Relaxed structures: amorphous Sn75Zr11In9Zn5 oxide

A learned potential made each cell by melting and quenching, and DFT then relaxed it at 0 K.

A cell of the glass, with its volume free (In2O65Sn26Zn2Zr4), relaxed in r2SCAN+rVV10:
99
Lattice="10.7159 0 0 0 10.7159 0 0 0 10.7159" pbc="T T T"
O 9.282 6.369 0.054
O 3.341 2.18 0.211
O 2.122 7.28 0.245
O 7.098 8.102 0.202
O 9.039 3.658 0.343
Sn 8.17 1.852 0.406
O 9.705 0.518 0.475
O 6.157 1.849 0.586
O 6.535 4.72 0.584
Sn 8.938 8.123 1.131
O 4.397 9.521 1.09
Sn 3.207 5.859 1.16
O 1.675 4.543 1.44
In 10.309 4.918 1.445
Zn 5.199 0.579 1.749
O 4.308 4.12 1.681
O 5.004 6.604 1.697
Sn 0.504 10.674 1.665
Sn 2.662 2.818 1.94
Sn 5.87 8.401 1.947
O 6.813 10.196 2.053
O 8.435 1.727 2.415
O 10.288 6.992 2.374
Sn 6.102 4.893 2.537
O 1.685 9.325 2.489
O 9.595 9.639 2.498
O 1.203 1.547 2.599
O 7.606 7.529 2.575
O 3.871 1.368 2.859
O 8.131 4.891 2.933
O 2.682 6.715 3.113
O 10.39 3.878 3.454
Sn 8.073 10.695 3.516
O 6.382 3.048 3.552
Sn 0.965 7.934 3.646
O 2.733 3.503 3.839
Zn 8.739 6.549 3.826
Sn 8.553 3.122 3.891
O 5.014 8.525 3.869
O 5.579 5.607 4.305
Sn 2.762 1.459 4.509
O 6.31 0.457 4.607
O 9.176 1.214 4.749
O 0.478 6.266 4.686
Sn 4.008 6.816 4.681
Sn 1.14 4.198 4.8
O 7.943 9.155 4.839
O 10.623 8.983 5.202
O 1.109 2.245 5.387
Sn 5.847 2.396 5.376
O 1.964 10.566 5.374
Sn 6.029 9.227 5.519
O 8.415 6.617 5.698
O 2.461 7.998 5.672
O 7.679 3.514 5.787
O 2.865 5.354 5.79
O 4.047 1.918 5.927
Zr 0.01 0.611 6.006
O 5.233 7.378 6.235
In 6.676 5.778 6.433
Sn 1.225 6.571 6.544
Sn 9.078 8.403 6.452
O 0.379 4.688 6.593
O 4.669 10.043 6.763
O 5.288 4.3 6.872
O 6.674 1.44 7.015
Zr 2.648 9.62 7.104
O 9.993 2.177 7.184
O 7.228 8.798 7.264
O 9.709 10.12 7.459
O 10.368 7.28 7.633
Sn 8.102 2.652 7.715
O 1.305 0.435 7.803
Sn 3.575 4.748 7.802
O 2.225 3.276 8.021
O 2.229 6.21 8.212
Sn 5.383 0.57 8.261
O 9.029 4.379 8.288
Sn 0.237 3.697 8.362
O 7.026 6.359 8.585
O 1.761 8.639 8.611
O 4.482 2.274 8.744
O 3.526 10.608 8.913
Sn 6.399 8.252 9.051
O 8.534 1.307 9.201
Sn 2.452 1.618 9.215
O 6.851 3.454 9.163
Sn 10.35 0.134 9.287
O 4.455 8.043 9.281
Zr 0.545 7.079 9.533
O 6.383 10.218 9.495
O 0.521 2.11 9.647
O 3.998 4.913 9.83
O 0.486 5.095 9.789
Sn 7.953 5.071 9.883
O 10.132 8.789 10.269
Zr 3.116 9.039 10.345
Sn 5.164 3.367 10.401
O 1.518 10.574 10.588

A cell of the glass, with its volume free (In4O67Sn26ZnZr4), relaxed in r2SCAN+rVV10:
102
Lattice="11.0145 0 0 0 11.0145 0 0 0 11.0145" pbc="T T T"
In 7.1 4.858 0.006
O 2.589 3.108 0.163
Sn 1.741 1.247 0.398
Zr 3.724 7.13 0.427
O 6.168 2.73 0.554
O 5.645 6.221 0.639
O 2.02 8.755 0.602
O 10.865 4.704 0.897
O 1.975 6.135 0.886
O 3.47 0.701 1.232
Sn 9.715 3.033 1.168
O 10.671 7.674 1.373
O 4.835 8.664 1.392
Sn 8.769 8.49 1.671
O 9.946 10.048 1.934
O 8.687 1.463 1.982
O 8.092 6.603 1.965
O 0.985 0.384 2.074
O 7.925 3.99 2.106
O 6.32 0.233 2.178
Sn 0.568 5.997 2.287
Sn 0.986 9.3 2.269
Zr 4.346 10.45 2.314
Sn 6.795 2.222 2.386
In 5.991 7.256 2.526
O 3.895 6.305 2.593
O 10.75 2.651 2.843
O 7.411 8.866 3.117
O 5.104 3.197 3.185
O 1.586 4.414 3.206
O 2.841 9.366 3.195
Sn 10.24 0.629 3.262
Sn 3.541 4.413 3.476
Sn 8.292 5.32 3.577
O 1.197 7.425 3.617
O 10.261 5.528 3.687
O 0.22 9.815 4.103
Sn 6.915 10.6 4.08
O 6.58 6.063 4.213
Sn 3.171 7.588 4.172
O 4.856 0.2 4.294
O 6.982 1.759 4.396
O 5.054 8.154 4.358
Sn 10.944 3.663 4.576
O 8.832 10.968 4.644
O 8.841 3.923 4.934
O 3.382 5.723 4.984
O 10.734 1.655 5.097
Sn 5.133 2.092 5.166
O 3.403 3.14 5.177
Sn 0.479 8.607 5.658
O 6.771 9.432 5.724
Sn 6.248 7.42 5.852
O 2.444 8.304 5.945
O 0.947 4.336 6.097
O 5.678 3.886 6.198
Sn 9.542 0.743 6.45
O 7.781 6.27 6.454
O 10.588 7.097 6.605
In 7.683 4.115 6.689
Zr 3.725 4.689 6.705
O 10.758 10.054 6.776
O 2.217 0.4 6.922
O 5.488 1.071 6.97
O 4.782 6.675 6.989
O 8.578 2.404 7.389
Sn 0.47 5.537 7.613
O 2.453 6.053 7.635
Sn 6.343 10.188 7.55
O 8.34 10.657 7.624
O 4.368 9.816 7.767
Sn 3.379 7.979 7.856
O 3.501 3.08 8.034
O 9.465 4.942 7.98
O 6.879 8.246 7.983
Sn 3.698 0.897 8.055
O 10.716 1.271 8.051
Sn 8.628 6.915 8.16
Sn 0.94 10.713 8.313
O 1.666 8.798 8.538
O 0.724 3.836 8.876
Zr 9.91 2.866 8.997
O 9.617 8.358 9.024
O 6.21 3.659 9.253
O 0.504 6.285 9.54
O 6.624 10.702 9.502
O 2.236 0.573 9.604
Sn 8.783 10.203 9.626
O 4.7 1.456 9.741
O 7.545 6.349 9.7
O 4.32 7.83 9.665
Sn 6.717 1.701 9.884
Sn 4.237 3.435 9.912
O 8.653 1.231 9.999
Zn 6.316 7.858 9.966
O 10.805 10.3 10.034
O 3.475 5.257 10.093
In 0.451 8.225 10.234
O 8.764 3.693 10.528
Sn 1.431 4.73 10.538
O 0.001 2.169 10.881
O 7.857 8.988 11.008

A cell of the glass, with its volume free (In4O66Sn26Zn2Zr3), relaxed in r2SCAN+rVV10:
101
Lattice="10.9575 0 0 0 10.9575 0 0 0 10.9575" pbc="T T T"
O 1.114 6.428 0.017
O 6.197 9.208 0.02
Sn 7.91 8.269 0.148
O 7.905 1.945 0.33
O 3.574 9.961 0.282
Sn 2.03 2.711 0.392
Sn 9.71 2.733 0.384
O 6.753 4.605 0.635
Sn 5.943 2.67 0.68
O 9.716 7.452 1.004
O 0.315 1.64 1.055
O 9.696 4.64 1.109
O 8.798 9.916 1.102
O 3.928 2.117 1.158
O 3.784 7.097 1.188
O 6.122 0.846 1.534
O 7.029 7.271 1.82
Sn 2.011 6.671 1.925
Sn 8.074 0.603 2.002
O 1.185 8.653 2.002
Zr 4.333 10.944 2.02
Sn 10.182 8.994 2.342
O 2.241 0.198 2.443
O 1.86 3.096 2.381
O 5.648 3.552 2.53
Sn 6.383 5.426 2.46
O 9.174 2.185 2.559
In 9.453 6.029 2.833
O 5.093 9.346 2.833
O 3.273 5.234 2.924
Sn 0.625 1.518 3.073
O 10.325 10.828 3.107
O 0.475 6.229 3.224
Zr 3.763 3.126 3.271
O 7.994 4.81 3.493
O 8.878 8.011 3.529
Sn 6.781 8.499 3.581
O 7.42 10.524 3.551
Sn 2.017 9.567 3.672
O 4.339 1.205 3.787
O 5.748 6.695 3.935
O 2.521 7.546 3.977
O 10.926 2.982 4.433
In 8.797 3.009 4.521
O 0.294 8.915 4.622
Sn 3.887 6.156 4.656
O 1.277 0.478 4.836
O 6.848 2.174 4.95
O 2.688 2.656 4.946
O 4.83 4.368 4.884
O 3.382 9.867 5.013
O 9.104 0.907 5.321
Sn 0.794 6.991 5.259
Sn 7.19 0.22 5.512
O 7.178 9.03 5.532
O 2.087 5.424 5.603
O 10.149 5.911 5.623
Sn 10.596 10.636 5.669
Zr 3.54 0.838 5.755
Sn 1.254 3.654 5.86
O 5.354 0.091 6.233
Sn 6.129 3.608 6.189
O 8.101 4.052 6.251
O 4.204 7.249 6.265
Zn 3.158 8.846 6.698
O 1.471 7.857 6.942
O 4.713 2.435 6.982
O 9.886 9.325 7.045
O 10.702 3.721 7.221
Sn 9.275 5.31 7.339
O 0.105 0.663 7.437
O 7.823 6.796 7.37
O 2.85 10.663 7.438
O 2.151 2.772 7.541
Sn 7.933 8.804 7.456
O 7.719 10.896 7.547
In 5.568 6.93 7.678
O 5.872 4.855 7.754
O 6.048 8.854 8.204
Zn 5.793 10.819 8.192
Sn 0.44 2.354 8.573
O 10.597 6.336 8.652
Sn 3.961 2.659 8.797
Sn 10.091 10.487 8.837
In 1.314 7.567 9.017
O 8.709 4.36 9.136
O 3.288 8.399 9.118
O 4.497 0.753 9.306
O 8.787 9.09 9.403
Sn 2.762 10.498 9.446
O 0.833 9.614 9.537
O 9.934 1.38 9.639
Sn 6.816 5.013 9.632
O 5.793 3.138 9.699
O 5.393 6.505 9.746
O 1.925 1.38 9.782
O 3.101 3.86 10.113
O 0.307 3.62 10.231
O 8.149 6.532 10.179
Sn 10.103 5.822 10.518
Sn 4.568 8.142 10.711

A cell of the glass, with its volume free (In2O65Sn26Zn2Zr4), relaxed in r2SCAN+rVV10:
99
Lattice="10.8564 0 0 0 10.8564 0 0 0 10.8564" pbc="T T T"
Sn 0.573 9.918 0.03
Sn 2.374 7.371 0.071
O 8.595 1.162 0.259
O 5.057 1.246 0.405
Sn 8.499 7.876 0.442
O 2.636 9.386 0.439
O 7.656 4.252 0.504
O 6.735 6.724 0.503
O 0.434 2.97 0.625
Sn 9.229 3.035 0.58
O 0.944 5.894 0.789
O 4.038 6.867 1.083
O 10.211 8.571 1.167
Sn 5.545 8.224 1.259
Sn 1.606 1.683 1.649
O 7.389 9.133 1.676
O 5.417 4.201 1.836
Sn 3.631 5.047 1.78
Zn 7.859 0.248 1.891
O 2.987 3.186 1.891
O 0.674 10.707 1.866
O 8.829 6.62 2.13
Sn 4.801 2.071 2.181
Sn 7.168 5.289 2.191
O 1.779 7.857 2.175
O 3.216 0.711 2.406
O 9.265 3.701 2.437
Sn 0.037 6.939 2.356
O 6.718 1.579 2.725
O 4.6 9.161 2.709
O 6.385 7.076 3.038
Zr 2.575 9.607 2.954
O 0.55 1.942 3.368
O 8.827 10.359 3.447
O 3.591 5.805 3.663
Zr 8.135 8.492 3.701
Zn 10.587 0.074 3.757
O 0.228 5.468 3.775
O 7.229 4.468 4.03
O 10.187 8.014 4.004
Zr 10.304 3.394 4.118
O 4.831 2.674 4.175
In 4.984 7.887 4.429
O 1.32 10.164 4.426
Sn 6.916 2.359 4.586
O 3.04 8.391 4.726
O 8.892 2.22 4.823
O 3.934 0.175 5.022
O 6.694 9.114 4.988
O 2.059 3.522 5.128
O 8.281 6.861 5.225
Sn 2.671 5.366 5.341
Sn 10.284 6.542 5.41
Sn 3.389 2.027 5.504
O 9.892 4.589 5.933
Sn 7.111 5.384 5.866
O 5.434 6.459 5.954
O 1.346 6.678 6.015
O 6.395 0.995 6.074
Sn 2.617 9.927 6.055
O 6.687 3.494 6.286
O 1.937 1.016 6.513
Sn 6.41 9.976 6.819
O 4.503 9.085 6.885
O 4.264 2.766 7.184
O 3.417 5.532 7.2
O 10.119 7.53 7.192
O 8.476 10.039 7.351
O 1.411 9.318 7.455
O 0.022 2.425 7.736
O 8.015 5.209 7.726
Sn 6.167 2.175 7.787
Sn 9.543 3.81 7.783
Sn 4.719 7.288 7.783
O 6.666 8.097 7.799
Sn 1.184 7.428 7.999
Sn 8.593 8.171 8.224
O 8.202 2.283 8.346
O 3.411 0.342 8.533
Zr 1.473 1.262 8.475
O 0.729 5.538 8.511
O 6.425 0.31 8.625
Sn 3.923 4.222 8.727
O 5.233 5.87 9.014
O 3.035 7.51 8.956
Sn 8.546 0.403 9.107
O 2.232 3.135 9.073
O 5.707 3.421 9.287
O 10.61 0.181 9.381
In 7.08 5.254 9.655
O 8.733 6.761 9.663
O 9.817 4.087 9.794
O 0.706 8.125 9.898
O 8.52 9.367 9.9
Sn 1.012 4.439 10.139
Sn 3.973 10.735 10.336
O 5.2 9.148 10.411
O 3.008 5.038 10.535
O 1.949 0.837 10.622

A cell of the glass, with its volume free (In4O67Sn26ZnZr4), relaxed in r2SCAN+rVV10:
102
Lattice="10.9264 0 0 0 10.9264 0 0 0 10.9264" pbc="T T T"
O 7 0.021 0.395
O 9.3 2.094 0.601
In 0.27 9.928 0.588
O 9.969 8.178 0.835
Sn 3.193 8.452 0.828
O 6.336 5.876 0.9
Zr 8.191 7.082 0.913
Sn 5.039 0.512 0.976
O 1.312 0.849 1.133
O 1.203 5.808 1.129
O 3.511 4.541 1.42
O 3.453 10.261 1.749
O 0.33 3.299 1.77
O 1.465 8.53 1.93
O 7.574 8.505 2.202
O 9.764 10.728 2.154
O 9.105 5.954 2.285
Sn 0.047 7.117 2.303
Sn 7.746 10.51 2.29
O 4.337 1.79 2.42
O 4.369 7.692 2.354
Sn 4.989 5.581 2.47
Sn 9.568 2.253 2.558
Sn 1.797 4.438 2.645
O 5.796 10.485 2.69
O 7.537 1.554 2.836
Sn 2.48 0.862 2.851
O 6.148 3.908 2.911
O 1.88 2.669 3.736
O 6.44 6.308 3.672
Sn 4.545 9.257 3.652
O 3.457 5.189 3.803
O 0.968 6.007 3.759
O 9.466 3.694 3.933
Sn 7.812 4.808 3.89
O 10.175 8.166 3.916
O 1.209 10.59 3.879
Sn 5.848 2.222 4.028
Sn 10.199 10.221 4.162
In 7.71 7.879 4.316
O 9.914 1.291 4.356
O 8.174 10.01 4.355
O 3.603 10.877 4.353
O 3.091 8.354 4.806
O 8.608 6.159 5.105
O 5.887 8.745 5.116
O 7.301 3.246 5.195
Sn 2.637 6.388 5.186
O 4.208 2.592 5.309
O 6.12 0.795 5.563
Sn 2.165 2.898 5.726
Zr 2.057 10.014 5.755
Zr 9.123 2.408 5.926
In 10.262 7.108 5.88
O 1.649 4.827 5.97
O 10.882 9.853 6.016
O 2.294 1.019 6.265
O 4.308 6.323 6.287
O 1.319 7.422 6.431
In 7.371 10.241 6.418
O 0.039 2.932 6.495
O 8.583 8.34 6.545
Sn 4.468 1.086 6.729
Sn 4.778 8.137 6.796
O 4.023 10.019 6.769
O 9.051 0.554 6.928
O 9.979 5.522 7.465
O 5.178 2.756 7.826
O 2.369 3.271 7.789
Sn 0.705 4.4 7.829
O 6.362 8.824 7.822
O 8.261 2.961 7.872
O 1.509 9.855 7.867
Sn 10.357 10.308 8.046
O 7.157 6.051 8.245
O 6.523 0.438 8.379
O 3.55 8.042 8.405
O 10.475 8.216 8.419
Sn 8.405 7.676 8.49
Sn 1.536 7.844 8.472
O 3.555 0.885 8.604
Sn 8.73 4.653 8.891
Sn 6.696 2.309 9.034
O 1.529 5.886 9.036
Zn 3.228 10.017 9.001
O 8.56 9.625 9.109
Sn 3.655 2.729 9.254
O 10.52 3.677 9.418
O 4.227 4.654 9.591
Sn 6.572 9.801 9.674
O 10.865 0.384 9.786
Zr 5.814 5.889 9.902
O 7.057 4.062 9.955
O 8.99 6.309 10.028
O 6.86 7.858 10.22
O 1.853 8.923 10.281
O 5.186 2.011 10.529
O 2.074 3.217 10.462
O 4.677 9.856 10.505
Sn 2.583 5.279 10.673
Sn 0.256 2.261 10.839
O 3.889 6.843 10.785

A cell of the glass, with its volume free (In2O65Sn26Zn2Zr4), relaxed in r2SCAN+rVV10:
99
Lattice="10.7423 0 0 0 10.7423 0 0 0 10.7423" pbc="T T T"
O 9.669 8.445 0.143
O 8.195 0.572 0.248
O 6.643 5.689 0.435
O 4.512 0.075 0.56
O 4.456 7.198 0.782
O 2.281 1.877 1.012
O 0.103 5.633 1.108
Sn 8.224 9.449 1.103
Zr 3.527 9.007 1.164
O 10.131 2.101 1.255
Sn 4.294 1.943 1.488
Sn 8.019 2.36 1.514
Zr 8.707 6.037 1.536
Sn 0.679 0.59 1.595
Sn 2.008 5.338 1.711
O 7.584 7.71 1.923
O 1.762 9.669 1.928
O 3.841 4.454 1.96
Sn 5.362 5.719 1.982
O 6.129 2.44 2.31
O 8.999 4.096 2.256
O 2.247 7.196 2.437
O 9.968 9.979 2.455
O 7.321 10.184 2.822
O 7.081 5.361 2.975
O 4.336 9.081 2.999
O 9.908 7.031 3.086
Sn 0.571 8.45 3.148
O 1.329 4.199 3.209
Sn 10.368 2.993 3.262
Zn 6.317 8.562 3.288
O 0.834 1.346 3.421
O 4.052 1.424 3.387
O 8.67 1.759 3.352
O 5.146 6.821 3.682
Sn 8.747 10.645 4.207
Zn 2.423 1.145 4.425
Sn 5.621 2.316 4.403
Sn 3.518 7.774 4.467
O 1.83 8.759 4.644
O 5.232 4.17 4.744
Sn 6.5 5.666 4.906
O 10.059 9.138 4.943
O 7.258 7.685 5.023
In 9.36 7.072 5.141
O 10.582 3.529 5.184
O 3.214 5.876 5.239
Sn 1.684 4.485 5.257
O 2.789 2.814 5.449
O 0.584 6.248 5.409
O 7.344 2.396 5.54
O 9.791 0.908 5.625
O 7.31 10.205 5.615
O 8.303 5.326 5.78
O 5.106 1.168 6.002
O 4.388 8.792 6.091
O 2.14 0.269 6.17
In 9.012 3.41 6.524
Sn 0.24 10.335 6.468
O 5.595 6.396 6.552
Zr 6.332 8.487 6.737
Sn 7.043 0.996 6.969
Sn 3.459 1.733 7.066
O 9.619 7.395 7.237
O 1.977 4.761 7.315
Sn 3.984 5.399 7.277
Sn 0.89 6.616 7.35
O 1.159 8.839 7.51
O 4.474 3.442 7.711
O 2.898 7.066 7.689
O 8.699 1.856 7.889
O 10.167 4.87 7.902
Sn 3.171 9.027 7.93
O 7.352 4.294 7.956
O 6.875 10.033 8.029
Sn 8.448 5.963 8.135
O 3.975 0.094 8.291
O 1.969 1.877 8.341
O 10.094 10.413 8.345
O 7.164 7.413 8.438
O 6.113 1.59 8.752
O 4.922 8.536 8.806
O 4.982 5.47 9.14
Sn 5.991 3.592 9.265
O 0.626 6.921 9.315
Sn 5.608 10.5 9.54
Zr 9.613 1.407 9.624
Sn 0.341 9.002 9.591
O 0.148 3.029 9.761
Sn 0.039 5.049 9.921
Sn 2.281 2.823 9.963
Sn 5.847 7.146 9.966
O 2.386 9.021 9.967
O 8.904 5.745 10.151
O 0.355 0.163 10.45
O 4.375 2.853 10.438
O 7.627 3.086 10.47
O 2.084 4.744 10.457
O 6.509 9.075 10.721
